Relaxed surfaces of Ca3Rh7B2 (R-3m)

Miller indices refer to the conventional cell with roughly a = 5.4 Å, c = 22.4 Å. A slab's termination, or an adsorbate's site, needn't be the most stable one. Unless it was free, the lattice is the bulk crystal's, which may come from another functional.

A (0001) slab (8 B, 12 Ca and 28 Rh atoms), relaxed in r2SCAN:
48
Lattice="5.3938 0 0 0 9.3423 0 0 0 29.8389" pbc="T T F"
Rh 0 9.31 7.665
Ca 2.697 1.411 8.018
Ca 0 6.299 8.114
Rh 0 1.55 9.715
Rh 1.352 3.895 9.748
Rh 4.042 3.895 9.748
Rh 2.697 6.21 9.769
Rh 1.34 8.559 9.771
Rh 4.054 8.559 9.771
B 0 0.011 11.219
Ca 2.697 1.578 11.222
B 0 3.15 11.181
B 2.697 4.662 11.191
B 2.697 7.73 11.224
Ca 0 6.209 11.263
Rh 0 1.59 12.675
Rh 1.331 3.885 12.721
Rh 4.063 3.885 12.721
Rh 1.37 8.552 12.698
Rh 4.024 8.552 12.698
Rh 2.697 6.241 12.754
Ca 2.697 1.553 14.38
Ca 0 6.234 14.399
Rh 0 3.108 14.914
Rh 2.697 7.791 14.925
Ca 2.697 4.665 15.439
Ca 0 0.004 15.459
Rh 1.327 2.348 17.141
Rh 4.067 2.348 17.141
Rh 0 4.658 17.085
Rh 1.366 7.014 17.118
Rh 4.028 7.014 17.118
Rh 2.697 9.309 17.164
B 2.697 1.546 18.62
B 0 3.169 18.615
Ca 2.697 4.69 18.576
B 0 6.237 18.648
Ca 0 9.321 18.617
B 2.697 7.749 18.658
Rh 2.697 0.007 20.124
Rh 1.357 2.34 20.068
Rh 4.037 2.34 20.068
Rh 0 4.689 20.07
Rh 1.345 7.004 20.091
Rh 4.049 7.004 20.091
Ca 2.697 4.6 21.725
Ca 0 0.146 21.821
Rh 2.697 1.59 22.174

A (0001) slab (4 B, 6 Ca and 14 Rh atoms), relaxed in r2SCAN with the first 9 atoms held:
24
Lattice="5.3938 0 0 -2.6969 4.6711 0 0 0 29.2921" pbc="T T F"
Rh 0 1.574 12.702
Rh -1.334 3.884 12.702
Rh 1.334 3.884 12.702
Ca 2.697 1.557 14.373
Rh 0 3.114 14.919
Ca 0 0 15.466
Rh -1.334 2.344 17.137
Rh 1.334 2.344 17.137
Rh 0 4.654 17.137
Rh 0 0 7.67
Ca 2.697 1.557 7.973
Rh 0 1.543 9.749
Rh -1.361 3.9 9.749
Rh 1.361 3.9 9.749
B 0 0 11.209
Ca 2.697 1.557 11.214
B 0 3.114 11.226
Ca 0 0 18.579
B 2.697 1.557 18.666
B 0 3.114 18.659
Rh -1.346 2.337 20.106
Rh 1.346 2.337 20.106
Rh 0 4.668 20.106
Ca 0 0 21.671

A (10-11) slab (12 B, 18 Ca and 42 Rh atoms), relaxed in r2SCAN with the first 30 atoms held:
72
Lattice="8.0372 0 0 3.6197 10.1621 0 0 0 28.7339" pbc="T T F"
Ca 4.721 4.044 11.755
Ca 6.531 9.125 11.755
Rh 2.273 2.053 12.081
Rh 4.083 7.134 12.081
Ca 0 0 12.404
Ca 1.81 5.081 12.404
Rh 7.574 3.028 12.727
Rh 9.384 8.109 12.727
Ca 5.126 1.037 13.053
Ca 6.936 6.118 13.053
B 1.214 2.43 13.926
B 3.024 7.512 13.926
Rh 2.273 0.606 14.392
Rh 3.188 3.175 14.392
Rh 4.083 5.687 14.392
Rh 4.998 8.256 14.392
Rh 5.828 3.65 14.69
Rh 7.638 8.731 14.69
Rh 7.574 1.612 14.987
Rh 8.469 4.125 14.987
Rh 9.384 6.693 14.987
Rh 10.279 9.206 14.987
B 2.406 4.869 15.453
B 4.216 9.95 15.453
Ca 4.721 1.181 16.326
Ca 6.531 6.262 16.326
Rh 4.083 4.271 16.653
Rh 5.893 9.353 16.653
Ca 1.81 2.218 16.975
Ca 3.62 7.299 16.975
Rh 3.868 10.042 7.604
Ca 8.367 2.803 7.983
Ca 10.121 7.768 7.992
Rh 5.79 0.813 8.17
Rh 7.643 5.862 8.183
Ca 6.81 9.052 8.415
Ca 5.045 3.914 8.494
B 9.274 5.288 9.325
B 7.413 0.221 9.361
Rh 1.397 0.939 9.855
Rh 2.287 3.506 9.875
Rh 3.168 5.993 9.892
Rh 4.101 8.548 9.859
Rh 4.021 1.436 9.993
Rh 5.862 6.499 10.035
Rh 6.651 1.919 10.407
Rh 7.593 4.467 10.406
Rh 8.472 6.991 10.404
Rh 9.358 9.557 10.399
B 8.62 2.635 10.897
B 10.435 7.754 10.905
Rh 7.552 0.17 17.29
Rh 9.379 5.248 17.296
Ca 6.967 3.222 17.599
Ca 8.783 8.343 17.596
B 3.019 4.65 18.493
B 4.826 9.737 18.478
Rh 3.139 0.308 18.959
Rh 4.05 2.86 18.953
Rh 4.972 5.423 19
Rh 5.854 7.895 18.99
Rh 7.578 5.878 19.097
Rh 5.775 0.812 19.299
Rh 11.208 8.953 19.55
Rh 0.461 1.237 19.55
Rh 1.391 3.831 19.573
Rh 10.258 6.31 19.567
B 4.057 7.141 19.68
B 2.342 2.028 19.973
Ca 6.356 3.437 20.776
Ca 8.163 8.572 20.769
Rh 3.953 1.464 21.122

A (01-15) slab (16 B, 24 Ca and 56 Rh atoms), relaxed in r2SCAN:
96
Lattice="10.7875 0 0 2.6969 10.7475 0 0 0 27.9013" pbc="T T F"
Ca 2.694 10.586 7.569
Rh 6.763 8.307 8.13
Rh 9.418 8.304 8.131
Rh 4.055 8.174 8.17
Rh 12.125 8.168 8.171
Ca 5.447 5.349 8.349
Ca 10.737 5.308 8.33
B 5.36 9.66 8.734
B 10.82 9.658 8.733
Rh 2.57 1.126 8.799
Rh 8.215 1.125 8.798
Rh 2.677 3.599 9.214
Rh 8.107 3.602 9.212
Ca 5.391 1.955 9.559
Rh 2.7 6.326 9.609
Rh 8.089 6.373 9.601
B 2.696 8.544 9.704
B 8.09 8.553 9.694
Ca 10.787 2.185 9.965
Rh 6.771 10.163 10.236
Rh 9.408 10.16 10.236
Rh 3.992 10.179 10.31
Rh 12.187 10.176 10.311
Ca 5.405 7.414 10.73
Ca 10.775 7.405 10.721
Rh 4.057 4.64 11.195
Rh 1.37 4.665 11.227
Rh 6.733 4.66 11.189
Rh 9.418 4.682 11.218
Ca 2.752 1.813 11.701
Ca 8.034 1.819 11.696
B 2.724 6.232 11.736
B 8.065 6.257 11.722
Rh 2.698 8.372 11.805
Rh 8.09 8.419 11.81
Rh 5.394 0.329 12.377
Rh 10.787 0.312 12.436
B 5.395 5.101 12.845
B 10.785 5.105 12.812
Rh 5.389 2.96 12.879
Rh 10.793 2.963 12.908
Ca 5.398 9.555 13.029
Ca 10.783 9.558 13.026
Rh 12.125 6.648 13.38
Rh 4.06 6.652 13.388
Rh 6.73 6.662 13.378
Rh 9.447 6.659 13.37
Ca 8.085 3.983 13.947
Ca 2.702 3.978 13.954
Rh 1.34 1.301 14.531
Rh 4.058 1.298 14.523
Rh 6.727 1.308 14.513
Rh 9.45 1.313 14.521
Ca 2.701 9.15 14.875
Ca 8.086 9.153 14.872
Rh 5.398 5 15.022
Rh 10.782 4.997 14.994
B 5.392 2.859 15.057
B 10.79 2.856 15.089
Rh 5.394 7.632 15.524
Rh 10.788 7.648 15.465
Rh 5.395 10.289 16.091
Rh 10.787 10.336 16.096
B 2.723 1.704 16.179
B 8.063 1.728 16.165
Ca 2.754 6.142 16.205
Ca 8.036 6.147 16.201
Rh 1.37 3.278 16.684
Rh 4.054 3.3 16.712
Rh 6.73 3.32 16.706
Rh 9.418 3.295 16.674
Ca 5.383 0.546 17.171
Ca 10.8 0.555 17.18
Rh 9.493 8.529 17.591
Rh 12.085 8.532 17.59
Rh 4.076 8.548 17.666
Rh 6.714 8.545 17.665
Ca 10.788 5.775 17.937
B 5.395 10.155 18.207
B 10.788 10.164 18.198
Rh 2.699 1.588 18.301
Rh 8.087 1.635 18.292
Ca 5.396 6.005 18.343
Rh 2.68 4.359 18.69
Rh 8.11 4.362 18.688
Rh 2.573 6.835 19.103
Rh 8.217 6.835 19.102
B 2.664 9.05 19.168
B 8.125 9.048 19.167
Ca 5.341 2.611 19.552
Ca 10.838 2.653 19.572
Rh 9.43 10.534 19.732
Rh 12.147 10.54 19.73
Rh 4.066 10.404 19.77
Rh 6.721 10.401 19.771
Ca 10.791 8.122 20.333

A (10-14) slab (6 B, 9 Ca and 21 Rh atoms), relaxed in r2SCAN:
36
Lattice="5.3938 0 0 0 9.6794 0 0 0 25.2589" pbc="T T F"
Ca 0 5.022 7.611
B 0 9.088 8.032
Rh 0 1.433 8.147
Rh 1.404 7.623 8.344
Rh 3.989 7.623 8.344
Ca 2.697 0.767 8.776
Rh 2.697 5.495 9.189
Rh 1.351 3.279 9.837
Rh 4.042 3.279 9.837
Rh 0 9.126 10.122
B 0 1.593 10.17
Ca 0 6.108 10.655
Ca 2.697 7.993 11.088
B 2.697 2.644 11.389
Rh 2.697 4.726 11.673
Rh 1.345 1.047 11.752
Rh 4.049 1.047 11.752
Ca 0 3.668 12.629
Rh 0 8.508 12.629
Rh 1.345 6.289 13.507
Rh 4.049 6.289 13.507
Rh 2.697 2.61 13.586
B 2.697 4.692 13.87
Ca 2.697 9.022 14.171
Ca 0 1.229 14.603
B 0 5.743 15.089
Rh 0 7.889 15.137
Rh 1.351 4.057 15.422
Rh 4.042 4.057 15.422
Rh 2.697 1.841 16.07
Ca 2.697 6.569 16.482
Rh 1.404 9.392 16.915
Rh 3.989 9.392 16.915
Rh 0 5.903 17.112
B 0 7.928 17.227
Ca 0 2.314 17.648
